Relaxed point defects in SnGe7Te8 (R3m)

Each is one defect in a periodic cell, named by the atoms that it adds and removes. Nearby atoms may have rearranged, and its site needn't be the most stable one. Unless it was free, the lattice is the bulk crystal's, which may come from another functional.

K in place of one Ge atom (Ge27KSn4Te32, charge -1), loosely relaxed in r2SCAN+rVV10:
64
Lattice="-8.4153 -4.8586 7.2788 0 9.7171 7.2788 -8.4153 4.8586 -7.2788" pbc="T T T"
Te -8.395 7.158 -5.248
Te -10.531 3.582 -5.054
Ge -8.389 2.558 -3.655
Te -10.443 8.334 -1.82
Te -6.367 8.383 -1.753
Te -10.594 1.122 -1.669
Te -12.627 4.704 -1.595
Te -8.417 4.739 -1.609
Te -4.207 4.657 -1.627
Ge -4.191 0.138 -0.09
Ge -12.638 0.176 -0.053
Ge -8.423 7.475 -0.112
Sn -0.04 0.01 0.011
Sn -8.407 0.091 0.032
Ge -10.516 3.831 -0.01
Ge -6.298 3.8 -0.015
K -10.536 10.883 0.188
Te -4.223 2.232 1.945
Te -12.614 2.282 1.997
Te -14.713 5.912 1.983
Te -10.508 5.94 2.003
Te -6.351 5.912 1.977
Te -2.094 5.881 1.952
Te -6.287 13.166 2.006
Te -8.426 2.349 2.081
Te -8.36 9.563 2.082
Te -4.209 9.627 2.079
Te -12.671 9.641 2.176
Ge -12.616 -2.32 3.619
Ge -8.413 -2.285 3.601
Ge -2.1 1.281 3.578
Ge -14.722 1.377 3.593
Ge -10.517 1.392 3.632
Ge -6.302 1.381 3.596
Ge -12.614 5.046 3.583
Ge -8.413 5.001 3.606
Ge -4.21 5.042 3.583
Ge -10.504 8.692 3.634
Ge -4.225 -2.339 3.655
Ge -6.222 8.602 3.717
Te -16.705 7.133 5.445
Te -4.33 7.169 5.446
Te -6.397 3.533 5.532
Te -2.17 10.809 5.538
Te -8.425 -0.158 5.63
Te -10.465 3.529 5.552
Te -8.451 7.11 5.624
Te -12.594 7.155 5.615
Te -14.692 10.811 5.617
Te -6.23 10.81 5.595
Ge -8.419 2.614 7.204
Ge -14.739 6.253 7.167
Ge -6.291 6.256 7.166
Ge -10.511 -1.068 7.26
Ge -6.332 -1.063 7.258
Sn -12.63 2.532 7.298
Sn -4.198 2.562 7.276
Ge -10.522 6.24 7.283
Te -8.426 4.687 9.262
Te -10.529 8.314 9.289
Te -6.314 8.307 9.286
Ge -8.421 0.122 10.884
Ge -10.521 3.818 10.905
Ge -6.404 3.741 10.996
